Relaxed surfaces of LuNiSi2 (Cmcm)

Miller indices refer to the conventional cell with roughly a = 3.9 Å, b = 16.2 Å, c = 3.9 Å. A slab's termination, or an adsorbate's site, needn't be the most stable one. Unless it was free, the lattice is the bulk crystal's, which may come from another functional.

A (131) slab (10 Lu, 10 Ni and 20 Si atoms), relaxed in r2SCAN:
40
Lattice="5.4748 0 0 -1.3899 9.1961 0 0 0 26.3827" pbc="T T F"
Ni 2.073 0.048 7.865
Si 0.573 3.866 7.962
Lu 4.833 1.178 8.266
Si -0.848 7.627 8.27
Si 2.201 7.631 8.264
Si 2.096 2.185 8.422
Lu 3.406 4.899 8.483
Ni 0.684 5.948 8.807
Ni 3.404 8.206 10.203
Si 3.386 2.739 10.41
Lu 2.052 0.01 10.558
Si -0.667 6.472 10.643
Si 2.004 6.475 10.652
Lu 0.678 3.737 10.933
Si 4.765 0.984 11.139
Ni 3.398 4.774 11.342
Ni 0.655 6.874 12.476
Si 0.694 1.545 12.912
Lu 3.398 7.916 13.03
Si -0.748 5.198 13.186
Si 2.081 5.22 13.197
Lu 3.41 2.502 13.353
Si 0.639 8.874 13.47
Ni 0.678 3.545 13.907
Ni 3.411 5.644 15.041
Si 3.433 0.238 15.244
Lu 0.656 6.681 15.449
Si 2 3.947 15.74
Si 4.805 3.944 15.731
Lu 0.671 1.213 15.824
Si 3.422 7.679 15.973
Ni 3.404 2.212 16.18
Ni 0.649 4.47 17.575
Lu 3.402 5.519 17.9
Si -0.763 8.233 17.961
Lu 3.365 0.044 18.116
Si 2.182 2.791 18.113
Si 4.607 2.787 18.119
Si 0.761 6.552 18.421
Ni 0.651 1.174 18.518

A (110) slab (6 Lu, 6 Ni and 12 Si atoms), relaxed in r2SCAN:
24
Lattice="3.8813 0 0 0 8.452 0 0 0 25.7284" pbc="T T F"
Lu 0.97 2.754 7.856
Si 2.911 4.862 8.049
Ni 0.97 5.968 8.405
Si 0.97 8.222 8.626
Si 2.911 1.019 9.23
Ni 2.911 3.197 9.79
Si 0.97 4.447 10.074
Lu 2.911 6.743 10.491
Lu 0.97 1.67 11.399
Si 2.911 3.998 11.94
Ni 0.97 5.228 12.193
Si 0.97 7.378 12.684
Si 2.911 0.192 13.044
Ni 2.911 2.342 13.535
Si 0.97 3.572 13.788
Lu 2.911 5.9 14.329
Lu 0.97 0.827 15.237
Si 2.911 3.123 15.655
Ni 0.97 4.373 15.939
Si 0.97 6.551 16.499
Si 2.911 7.8 17.103
Ni 2.911 1.602 17.324
Si 0.97 2.708 17.679
Lu 2.911 4.816 17.872

A (001) slab (6 Lu, 6 Ni and 12 Si atoms), relaxed in r2SCAN:
24
Lattice="3.8613 0 0 -1.9306 8.2285 0 0 0 24.9432" pbc="T T F"
Si 0.001 7.683 7.539
Si 1.931 4.082 7.562
Ni 0 5.344 7.61
Lu 0 1.8 7.7
Si 0 4.132 9.516
Lu 1.931 6.51 9.461
Si 1.93 0.634 9.55
Ni 1.931 2.869 9.581
Lu 0 1.768 11.505
Si 1.931 4.101 11.515
Ni 0 5.355 11.459
Si 0 7.571 11.505
Si 1.93 0.658 13.438
Si 0 4.128 13.428
Lu 1.931 6.461 13.439
Ni 1.93 2.873 13.484
Si 1.931 4.097 15.427
Ni 0 5.359 15.362
Si 0 7.594 15.393
Lu 0 1.719 15.482
Lu 1.931 6.428 17.243
Ni 1.931 2.884 17.333
Si 1.93 0.545 17.404
Si 0 4.147 17.381

A (111) slab (8 Lu, 8 Ni and 16 Si atoms), relaxed in r2SCAN:
32
Lattice="5.4748 0 0 1.3616 8.3416 0 0 0 25.6354" pbc="T T F"
Ni 6.174 5.953 7.894
Si 6.111 8.171 7.927
Lu 3.426 7.136 8.006
Si 2.243 4.585 8.781
Si 4.632 4.604 8.801
Si 0.704 0.991 9.381
Lu 3.468 1.987 9.702
Ni 0.704 3.196 9.763
Ni 3.407 5.719 10.47
Lu 6.149 6.739 10.542
Si 3.372 7.877 10.764
Si 2.029 4.176 11.407
Si 4.821 4.191 11.393
Si 3.461 0.58 12.235
Lu 0.7 1.651 12.364
Ni 3.437 2.792 12.575
Ni 6.151 5.1 13.061
Lu 3.413 6.241 13.271
Si 6.127 7.313 13.401
Si 2.084 3.716 14.229
Si 4.767 3.701 14.242
Si 0.741 0.015 14.872
Lu 3.439 1.154 15.093
Ni 0.706 2.174 15.166
Ni 3.409 4.696 15.872
Lu 6.12 5.906 15.934
Si 3.41 6.902 16.254
Si 4.956 3.289 16.835
Si 1.871 3.307 16.854
Lu 0.688 0.757 17.629
Ni 3.414 1.939 17.741
Si 4.839 8.063 17.708
